Relaxed surfaces of YZrN2 (R-3m)

Miller indices refer to the conventional cell with roughly a = 3.3 Å, c = 16.4 Å. A slab's termination, or an adsorbate's site, needn't be the most stable one. Unless it was free, the lattice is the bulk crystal's, which may come from another functional.

A (10-14) slab (14 N, 7 Y and 7 Zr atoms), relaxed in r2SCAN:
28
Lattice="3.3257 0 0 0 6.7006 0 0 0 29.5814" pbc="T T F"
Y 1.663 1.738 7.721
N 0 3.54 7.706
N 0 6.671 7.766
Zr 1.663 5.103 7.877
N 1.663 5.151 9.979
Zr 0 0.089 10.099
N 1.663 1.651 10.064
Y 0 3.367 10.106
N 0 0.101 12.396
Zr 1.663 1.694 12.416
Y 1.663 5.054 12.421
N 0 3.296 12.521
N 1.663 1.764 14.737
Y 0 0 14.791
Zr 0 3.35 14.791
N 1.663 4.937 14.844
N 0 3.405 17.061
Y 1.663 1.646 17.16
Zr 1.663 5.006 17.165
N 0 6.6 17.185
Y 0 3.333 19.475
N 1.663 5.05 19.517
Zr 0 6.612 19.482
N 1.663 1.55 19.602
Zr 1.663 1.597 21.705
N 0 0.03 21.816
N 0 3.161 21.876
Y 1.663 4.962 21.86
